Relaxed surfaces of Pt2B (Pnnm)

Miller indices refer to the conventional cell with roughly a = 4.3 Å, b = 5.6 Å, c = 3.3 Å. A slab's termination, or an adsorbate's site, needn't be the most stable one. Unless it was free, the lattice is the bulk crystal's, which may come from another functional.

A (110) slab (6 B and 12 Pt atoms), relaxed in RPBE:
18
Lattice="3.3087 0 0 0 7.1241 0 0 0 23.9323" pbc="T T F"
Pt 0 6.4 7.257
Pt 1.654 1.383 8.164
B 1.654 6.26 8.541
B 0 2.714 8.563
Pt 1.654 4.072 8.706
Pt 0 6.108 9.997
Pt 0 1.787 10.549
Pt 1.654 3.929 11.613
B 1.654 1.754 11.966
B 0 5.317 11.966
Pt 1.654 6.704 12.319
Pt 0 1.722 13.383
Pt 0 4.525 13.936
Pt 1.654 6.561 15.226
B 0 0.795 15.369
B 1.654 4.373 15.391
Pt 1.654 2.126 15.768
Pt 0 4.234 16.675

A (110) slab with C added as an adsorbate (12 B, 1 C and 24 Pt atoms), relaxed in RPBE with the first 24 atoms held:
37
Lattice="6.6175 0 0 0 7.1241 0 0 0 23.9323" pbc="T T F"
Pt 0 6.4 6.007
Pt 3.309 6.4 6.007
Pt 1.654 1.383 6.914
Pt 4.963 1.383 6.914
B 0 2.714 7.313
B 3.309 2.714 7.313
B 1.654 6.26 7.291
B 4.963 6.26 7.291
Pt 1.654 4.072 7.456
Pt 4.963 4.072 7.456
Pt 0 6.108 8.747
Pt 3.309 6.108 8.747
Pt 0 1.787 9.299
Pt 3.309 1.787 9.299
Pt 1.654 3.929 10.363
Pt 4.963 3.929 10.363
B 1.654 1.754 10.716
B 4.963 1.754 10.716
B 0 5.317 10.716
B 3.309 5.317 10.716
Pt 1.654 6.704 11.069
Pt 4.963 6.704 11.069
Pt 0 1.722 12.133
Pt 3.309 1.722 12.133
B 1.654 3.234 12.584
Pt 3.31 4.565 12.696
Pt 6.617 4.565 12.696
B 4.963 4.31 14.112
Pt 4.963 6.527 14.128
B 3.336 0.77 14.152
B 6.59 0.77 14.152
Pt 1.654 6.552 14.216
Pt 1.654 2.161 14.416
Pt 4.963 2.128 14.486
Pt 3.324 4.211 15.49
Pt 6.603 4.211 15.49
C 1.654 5.155 15.558

A (110) slab with C added as an adsorbate (12 B, 1 C and 24 Pt atoms), relaxed in RPBE with the first 24 atoms held:
37
Lattice="6.6175 0 0 0 7.1241 0 0 0 23.9323" pbc="T T F"
Pt 0 6.4 6.007
Pt 3.309 6.4 6.007
Pt 1.654 1.383 6.914
Pt 4.963 1.383 6.914
B 0 2.714 7.313
B 3.309 2.714 7.313
B 1.654 6.26 7.291
B 4.963 6.26 7.291
Pt 1.654 4.072 7.456
Pt 4.963 4.072 7.456
Pt 0 6.108 8.747
Pt 3.309 6.108 8.747
Pt 0 1.787 9.299
Pt 3.309 1.787 9.299
Pt 1.654 3.929 10.363
Pt 4.963 3.929 10.363
B 1.654 1.754 10.716
B 4.963 1.754 10.716
B 0 5.317 10.716
B 3.309 5.317 10.716
Pt 1.654 6.704 11.069
Pt 4.963 6.704 11.069
Pt 0 1.722 12.133
Pt 3.309 1.722 12.133
Pt 0 4.484 12.692
Pt 3.309 4.517 12.669
B 3.309 0.589 13.948
Pt 1.576 6.527 13.979
Pt 5.042 6.527 13.979
B 1.677 4.381 14.107
B 4.94 4.381 14.107
B 0 0.826 14.319
Pt 1.88 2.068 14.604
Pt 4.737 2.068 14.604
Pt 0 3.982 15.386
Pt 3.309 4.362 15.396
C 0 2.02 15.473

A (110) slab (12 B and 24 Pt atoms), relaxed in RPBE with the first 24 atoms held:
36
Lattice="6.6175 0 0 0 7.1241 0 0 0 23.9323" pbc="T T F"
Pt 0 6.4 6.007
Pt 3.309 6.4 6.007
Pt 1.654 1.383 6.914
Pt 4.963 1.383 6.914
B 0 2.714 7.313
B 3.309 2.714 7.313
B 1.654 6.26 7.291
B 4.963 6.26 7.291
Pt 1.654 4.072 7.456
Pt 4.963 4.072 7.456
Pt 0 6.108 8.747
Pt 3.309 6.108 8.747
Pt 0 1.787 9.299
Pt 3.309 1.787 9.299
Pt 1.654 3.929 10.363
Pt 4.963 3.929 10.363
B 1.654 1.754 10.716
B 4.963 1.754 10.716
B 0 5.317 10.716
B 3.309 5.317 10.716
Pt 1.654 6.704 11.069
Pt 4.963 6.704 11.069
Pt 0 1.722 12.133
Pt 3.309 1.722 12.133
B 1.654 3.28 12.596
Pt 3.365 4.543 12.671
Pt 6.561 4.543 12.671
Pt 4.963 6.599 14.052
B 3.317 0.817 14.191
B 6.609 0.817 14.191
Pt 1.654 6.612 14.23
Pt 1.654 2.227 14.447
B 4.963 4.439 14.366
Pt 4.963 2.214 14.496
Pt 0.189 4.414 15.326
Pt 3.12 4.414 15.326

A (110) slab with CH3 added as an adsorbate (12 B, 1 C, 3 H and 24 Pt atoms), relaxed in RPBE with the first 24 atoms held:
40
Lattice="6.6175 0 0 0 7.1241 0 0 0 23.9323" pbc="T T F"
Pt 0 6.4 6.007
Pt 3.309 6.4 6.007
Pt 1.654 1.383 6.914
Pt 4.963 1.383 6.914
B 0 2.714 7.313
B 3.309 2.714 7.313
B 1.654 6.26 7.291
B 4.963 6.26 7.291
Pt 1.654 4.072 7.456
Pt 4.963 4.072 7.456
Pt 0 6.108 8.747
Pt 3.309 6.108 8.747
Pt 0 1.787 9.299
Pt 3.309 1.787 9.299
Pt 1.654 3.929 10.363
Pt 4.963 3.929 10.363
B 1.654 1.754 10.716
B 4.963 1.754 10.716
B 0 5.317 10.716
B 3.309 5.317 10.716
Pt 1.654 6.704 11.069
Pt 4.963 6.704 11.069
Pt 0 1.722 12.133
Pt 3.309 1.722 12.133
Pt 0.001 4.453 12.746
Pt 3.309 4.53 12.684
Pt 1.656 6.543 13.966
Pt 4.966 6.543 13.969
B 0.002 0.772 14.092
B 3.312 0.772 14.112
B 4.982 4.354 14.144
B 1.633 4.356 14.151
Pt 1.66 2.111 14.498
Pt 4.962 2.112 14.499
Pt 3.31 4.221 15.405
Pt 0.004 4.201 15.534
C 0.037 3.937 17.604
H 0.548 3.007 17.883
H 5.617 3.899 17.97
H 0.547 4.804 18.049

A (110) slab with CH3 added as an adsorbate (12 B, 1 C, 3 H and 24 Pt atoms), relaxed in RPBE with the first 24 atoms held:
40
Lattice="6.6175 0 0 0 7.1241 0 0 0 23.9323" pbc="T T F"
Pt 0 6.4 6.007
Pt 3.309 6.4 6.007
Pt 1.654 1.383 6.914
Pt 4.963 1.383 6.914
B 0 2.714 7.313
B 3.309 2.714 7.313
B 1.654 6.26 7.291
B 4.963 6.26 7.291
Pt 1.654 4.072 7.456
Pt 4.963 4.072 7.456
Pt 0 6.108 8.747
Pt 3.309 6.108 8.747
Pt 0 1.787 9.299
Pt 3.309 1.787 9.299
Pt 1.654 3.929 10.363
Pt 4.963 3.929 10.363
B 1.654 1.754 10.716
B 4.963 1.754 10.716
B 0 5.317 10.716
B 3.309 5.317 10.716
Pt 1.654 6.704 11.069
Pt 4.963 6.704 11.069
Pt 0 1.722 12.133
Pt 3.309 1.722 12.133
Pt 3.391 4.511 12.721
Pt 6.535 4.511 12.721
B 1.654 4.353 13.939
Pt 1.654 6.581 13.91
Pt 4.963 6.598 14.041
B 3.323 0.822 14.121
B 6.603 0.822 14.121
B 4.963 4.446 14.371
Pt 1.654 2.114 14.465
Pt 4.963 2.229 14.459
Pt 0.221 4.295 15.466
Pt 3.088 4.295 15.466
C 1.654 4.291 17.299
H 0.795 4.892 17.672
H 2.514 4.892 17.672
H 1.654 3.309 17.778
